Relaxed structures: P-4m2 InGaSb2(100) [zincblende (110)] on F-43m BeTe(110)

3 cells of InGaSb2(100) on 4 of BeTe(110), with [011] along [1-10]; the film is strained by +3.7% and +2.0% in the plane and −1.5% along its normal. The learned potential PET-MAD placed the film on the substrate, for up to three pairs of terminations. DFT then relaxed up to 6 Å on each side of the interface, with the rest of the substrate held and the rest of the film rigid, and the same atoms of each slab alone.

The interface (40 Be, 15 Ga, 15 In, 30 Sb and 40 Te atoms), relaxed in r2SCAN+rVV10:
140
Lattice="7.983 0 0 0 11.2897 0 0 0 53.76" pbc="T T F"
Te 0.005 1.301 6.827
Te 3.997 1.301 6.827
Te 0.005 6.946 6.827
Te 3.997 6.946 6.827
Be 2.001 2.413 7.468
Be 5.992 2.413 7.468
Be 2.001 8.058 7.468
Be 5.992 8.058 7.468
Be 0.002 0.013 8.909
Be 3.994 0.013 8.909
Be 0.002 5.658 8.909
Be 3.994 5.658 8.909
Te 1.998 4.237 8.991
Te 5.99 4.237 8.991
Te 1.998 9.882 8.991
Te 5.99 9.882 8.991
Te 0.002 1.399 10.956
Te 3.993 1.399 10.956
Be 1.998 2.812 10.982
Be 5.989 2.812 10.982
Te 0.002 7.044 10.956
Te 3.993 7.044 10.956
Be 1.998 8.457 10.982
Be 5.989 8.457 10.982
Be 0 0 12.952
Be 3.991 0 12.952
Te 1.996 4.234 12.952
Te 5.987 4.234 12.952
Be 0 5.645 12.952
Be 3.991 5.645 12.952
Te 1.996 9.879 12.952
Te 5.987 9.879 12.952
Te 0 1.411 14.948
Te 3.991 1.411 14.948
Be 1.996 2.822 14.948
Be 5.987 2.822 14.948
Te 0 7.056 14.948
Te 3.991 7.056 14.948
Be 1.996 8.467 14.948
Be 5.987 8.467 14.948
Be 0 0 16.944
Be 3.991 0 16.944
Te 1.996 4.234 16.944
Te 5.987 4.234 16.944
Be 0 5.645 16.944
Be 3.991 5.645 16.944
Te 1.996 9.879 16.944
Te 5.987 9.879 16.944
Te 0 1.411 18.939
Te 3.991 1.411 18.939
Be 1.996 2.822 18.939
Be 5.987 2.822 18.939
Te 0 7.056 18.939
Te 3.991 7.056 18.939
Be 1.996 8.467 18.939
Be 5.987 8.467 18.939
Be 7.968 0.023 20.925
Te 2.007 4.173 20.947
Be 0.035 5.598 20.911
Be 3.962 5.622 20.916
Te 5.982 9.898 20.861
Be 3.995 0.033 20.967
Te 5.984 4.24 20.957
Te 1.987 9.913 20.95
Be 6.003 8.304 22.659
Te 0.04 7.001 22.873
Te 3.942 7.067 22.855
Te 4.046 1.415 23.021
Te 7.942 1.464 22.953
Be 2.023 2.752 22.968
Be 5.945 2.926 23.029
Be 1.973 8.516 22.958
Be 7.972 10.859 24.363
Te 6.028 9.507 24.649
Te 1.934 4.32 24.862
Be 4.287 11.152 24.916
Be 7.919 5.843 25.04
Be 3.871 5.86 24.953
Te 2.09 9.945 25.044
Te 5.904 4.407 25.053
Sb 5.449 0.432 27.03
Ga 3.126 6.793 26.959
Sb 0.387 7.272 27.032
Ga 7.867 9.956 27.191
Ga 5.298 3.039 27.37
Sb 2.814 4.048 27.576
In 4.147 10.463 29.231
Sb 1.347 11.1 29.235
In 6.839 6.668 29.293
Sb 4.157 7.615 29.28
In 1.215 2.612 29.364
Sb 6.675 3.847 29.459
Sb 2.86 3.879 31.385
Ga 2.828 6.666 31.423
Sb 5.564 0.126 31.47
Ga 5.381 2.836 31.533
Sb 0.28 7.655 31.493
Ga 0.119 10.356 31.49
Sb 1.399 0 33.651
In 1.448 2.859 33.656
Sb 6.721 3.763 33.651
In 6.77 6.623 33.656
Sb 4.06 7.526 33.651
In 4.109 10.386 33.656
Sb 5.572 0.128 35.844
Ga 5.449 2.863 35.84
Sb 2.911 3.891 35.844
Ga 2.788 6.627 35.84
Sb 0.25 7.655 35.844
Ga 0.127 10.39 35.84
Sb 1.399 0 38.029
In 1.448 2.859 38.033
Sb 6.721 3.763 38.029
In 6.77 6.623 38.033
Sb 4.06 7.526 38.029
In 4.109 10.386 38.033
Sb 5.572 0.128 40.222
Ga 5.449 2.863 40.217
Sb 2.911 3.891 40.222
Ga 2.788 6.627 40.217
Sb 0.25 7.655 40.222
Ga 0.127 10.39 40.217
Sb 1.399 0 42.406
In 1.448 2.859 42.411
Sb 6.721 3.763 42.406
In 6.77 6.623 42.411
Sb 4.06 7.526 42.406
In 4.109 10.386 42.411
Sb 5.603 0.149 44.612
Ga 5.47 2.876 44.634
Sb 2.942 3.912 44.612
Ga 2.809 6.639 44.634
Sb 0.281 7.675 44.612
Ga 0.148 10.402 44.634
In 1.061 2.59 46.216
In 6.383 6.353 46.216
In 3.722 10.117 46.216
Sb 6.551 3.649 46.95
Sb 3.89 7.412 46.95
Sb 1.229 11.175 46.95

The strained slab of P-4m2 InGaSb2(100) [zincblende (110)] alone (15 Ga, 15 In and 30 Sb atoms), relaxed in r2SCAN+rVV10:
60
Lattice="7.983 0 0 0 11.2897 0 0 0 33.6" pbc="T T F"
Sb 5.458 0.042 6.732
Sb 2.798 3.807 6.735
Sb 0.134 7.569 6.731
Ga 5.073 2.591 7.57
Ga 2.41 6.357 7.57
Ga 7.734 10.119 7.569
In 1.477 2.871 9.086
In 6.799 6.634 9.085
In 4.138 10.397 9.085
Sb 1.43 0.016 9.25
Sb 6.751 3.779 9.25
Sb 4.091 7.542 9.25
Sb 5.543 0.112 11.352
Ga 5.433 2.854 11.409
Sb 2.883 3.876 11.353
Ga 2.772 6.617 11.409
Sb 0.221 7.638 11.352
Ga 0.111 10.38 11.409
Sb 1.392 0.001 13.571
In 1.441 2.861 13.575
Sb 6.714 3.764 13.571
In 6.763 6.624 13.575
Sb 4.053 7.528 13.571
In 4.102 10.387 13.575
Sb 5.565 0.13 15.764
Ga 5.442 2.865 15.759
Sb 2.904 3.893 15.764
Ga 2.781 6.628 15.759
Sb 0.243 7.656 15.764
Ga 0.12 10.391 15.759
Sb 1.392 0.001 17.948
Sb 6.714 3.764 17.948
Sb 4.053 7.528 17.948
In 1.441 2.861 17.953
In 6.763 6.624 17.953
In 4.102 10.387 17.953
Sb 5.565 0.13 20.141
Ga 5.442 2.865 20.136
Sb 2.904 3.893 20.141
Ga 2.781 6.628 20.136
Sb 0.243 7.656 20.141
Ga 0.12 10.391 20.136
Sb 1.392 0.001 22.325
In 1.441 2.861 22.33
Sb 6.714 3.764 22.325
In 6.763 6.624 22.33
Sb 4.053 7.528 22.325
In 4.102 10.387 22.33
Sb 5.596 0.15 24.531
Sb 2.935 3.914 24.531
Sb 0.274 7.677 24.531
Ga 5.463 2.877 24.553
Ga 2.802 6.64 24.553
Ga 0.141 10.404 24.553
In 1.054 2.591 26.135
In 6.376 6.355 26.135
In 3.715 10.118 26.135
Sb 6.544 3.65 26.869
Sb 3.883 7.413 26.869
Sb 1.222 11.177 26.869

The interface (40 Be, 15 Ga, 15 In, 30 Sb and 40 Te atoms), relaxed in r2SCAN+rVV10:
140
Lattice="7.983 0 0 0 11.2897 0 0 0 53.76" pbc="T T F"
Te 0.005 1.301 6.729
Te 3.997 1.301 6.729
Te 0.005 6.946 6.729
Te 3.997 6.946 6.729
Be 2.001 2.413 7.37
Be 5.992 2.413 7.37
Be 2.001 8.058 7.37
Be 5.992 8.058 7.37
Be 0.002 0.013 8.81
Be 3.994 0.013 8.81
Be 0.002 5.658 8.81
Be 3.994 5.658 8.81
Te 1.998 4.237 8.893
Te 5.99 4.237 8.893
Te 1.998 9.882 8.893
Te 5.99 9.882 8.893
Te 0.002 1.399 10.857
Te 3.993 1.399 10.857
Be 1.998 2.812 10.883
Be 5.989 2.812 10.883
Te 0.002 7.044 10.857
Te 3.993 7.044 10.857
Be 1.998 8.457 10.883
Be 5.989 8.457 10.883
Be 0 0 12.854
Be 3.991 0 12.854
Te 1.996 4.234 12.854
Te 5.987 4.234 12.854
Be 0 5.645 12.854
Be 3.991 5.645 12.854
Te 1.996 9.879 12.854
Te 5.987 9.879 12.854
Te 0 1.411 14.849
Te 3.991 1.411 14.849
Be 1.996 2.822 14.849
Be 5.987 2.822 14.849
Te 0 7.056 14.849
Te 3.991 7.056 14.849
Be 1.996 8.467 14.849
Be 5.987 8.467 14.849
Be 0 0 16.845
Be 3.991 0 16.845
Te 1.996 4.234 16.845
Te 5.987 4.234 16.845
Be 0 5.645 16.845
Be 3.991 5.645 16.845
Te 1.996 9.879 16.845
Te 5.987 9.879 16.845
Te 0 1.411 18.841
Te 3.991 1.411 18.841
Be 1.996 2.822 18.841
Be 5.987 2.822 18.841
Te 0 7.056 18.841
Te 3.991 7.056 18.841
Be 1.996 8.467 18.841
Be 5.987 8.467 18.841
Be 3.98 0.021 20.817
Te 1.995 4.235 20.844
Be 4.024 5.605 20.833
Be 7.961 5.619 20.802
Te 1.99 9.9 20.763
Te 5.979 9.914 20.837
Be -0.001 0.038 20.883
Te 6 4.179 20.864
Be 2.025 8.327 22.581
Te 7.944 7.069 22.723
Te 3.964 1.467 22.838
Te 4.034 7.007 22.813
Be 5.976 8.508 22.829
Be 6.015 2.764 22.897
Be 1.952 2.906 22.899
Te 0.041 1.408 22.965
Be 4.027 10.847 24.206
Te 2.051 9.586 24.552
Te 5.889 4.308 24.846
Be 7.854 5.802 24.759
Te 1.906 4.406 24.87
Te 6.074 9.87 24.911
Be 0.22 11.113 24.882
Be 3.895 5.854 25.011
In 7.198 7.019 26.806
Sb 4.264 7.217 27.113
Sb 1.183 0.265 27.169
In 1.3 3.033 27.34
In 3.667 9.99 27.288
Sb 6.688 4.122 27.613
Sb 5.441 0.055 29.155
Ga 5.26 2.738 29.349
Ga 2.881 6.691 29.311
Sb 0.356 7.814 29.257
Ga 0.054 10.516 29.349
Sb 2.873 3.98 29.414
Sb 6.648 3.813 31.425
In 6.8 6.708 31.385
Sb 1.355 0.066 31.506
In 1.361 2.896 31.517
Sb 4.08 7.585 31.506
In 4.073 10.432 31.458
Sb 5.532 0.176 33.656
Ga 5.409 2.911 33.652
Sb 2.871 3.939 33.656
Ga 2.748 6.674 33.652
Sb 0.21 7.702 33.656
Ga 0.087 10.438 33.652
Sb 1.36 0.048 35.84
In 1.408 2.907 35.845
Sb 6.682 3.811 35.84
In 6.73 6.67 35.845
Sb 4.021 7.574 35.84
In 4.069 10.434 35.845
Sb 5.532 0.176 38.033
Ga 5.409 2.911 38.029
Sb 2.871 3.939 38.033
Ga 2.748 6.674 38.029
Sb 0.21 7.702 38.033
Ga 0.087 10.438 38.029
Sb 1.36 0.048 40.218
In 1.408 2.907 40.223
Sb 6.682 3.811 40.218
In 6.73 6.67 40.223
Sb 4.021 7.574 40.218
In 4.069 10.434 40.223
Sb 5.532 0.176 42.411
Ga 5.409 2.911 42.406
Sb 2.871 3.939 42.411
Ga 2.748 6.674 42.406
Sb 0.21 7.702 42.411
Ga 0.087 10.438 42.406
Sb 1.413 0.083 44.545
Sb 6.735 3.846 44.545
Sb 4.074 7.609 44.545
In 1.461 2.938 44.69
In 6.783 6.702 44.69
In 4.122 10.465 44.69
Ga 5.05 2.667 46.205
Ga 2.389 6.43 46.205
Ga 7.711 10.193 46.205
Sb 5.437 0.113 47.043
Sb 2.775 3.876 47.043
Sb 0.114 7.64 47.043

The strained slab of P-4m2 InGaSb2(100) [zincblende (110)] alone (15 Ga, 15 In and 30 Sb atoms), relaxed in r2SCAN+rVV10:
60
Lattice="7.983 0 0 0 11.2897 0 0 0 33.6" pbc="T T F"
Sb 6.532 3.698 6.755
Sb 3.871 7.461 6.756
Sb 1.21 11.225 6.755
In 1.058 2.65 7.468
In 6.38 6.413 7.468
In 3.719 10.177 7.468
Sb 5.579 0.204 9.08
Ga 5.455 2.937 9.067
Sb 2.918 3.967 9.08
Ga 2.794 6.7 9.067
Sb 0.257 7.73 9.08
Ga 0.133 10.464 9.067
Sb 1.355 0.049 11.289
In 1.421 2.917 11.273
Sb 6.677 3.812 11.289
In 6.744 6.679 11.274
Sb 4.016 7.576 11.289
In 4.083 10.443 11.273
Sb 5.531 0.183 13.474
Ga 5.408 2.918 13.469
Sb 2.87 3.946 13.474
Ga 2.747 6.681 13.469
Sb 0.209 7.709 13.474
Ga 0.086 10.445 13.469
Sb 1.358 0.055 15.658
In 1.407 2.914 15.663
Sb 6.68 3.818 15.658
In 6.729 6.678 15.663
Sb 4.019 7.581 15.658
In 4.068 10.441 15.663
Ga 5.408 2.918 17.846
Ga 2.747 6.681 17.846
Ga 0.086 10.445 17.846
Sb 5.531 0.183 17.851
Sb 2.87 3.946 17.851
Sb 0.209 7.709 17.851
Sb 1.358 0.055 20.035
In 1.407 2.914 20.04
Sb 6.68 3.818 20.035
In 6.729 6.678 20.04
Sb 4.019 7.581 20.035
In 4.068 10.441 20.04
Sb 5.531 0.183 22.228
Ga 5.408 2.918 22.224
Sb 2.87 3.946 22.228
Ga 2.747 6.681 22.224
Sb 0.209 7.709 22.228
Ga 0.086 10.445 22.224
Sb 1.411 0.09 24.363
Sb 6.733 3.853 24.363
Sb 4.072 7.616 24.363
In 1.46 2.945 24.508
In 6.782 6.709 24.508
In 4.121 10.472 24.508
Ga 5.048 2.674 26.022
Ga 2.388 6.437 26.022
Ga 7.709 10.2 26.022
Sb 5.435 0.12 26.86
Sb 2.774 3.884 26.86
Sb 0.113 7.647 26.86
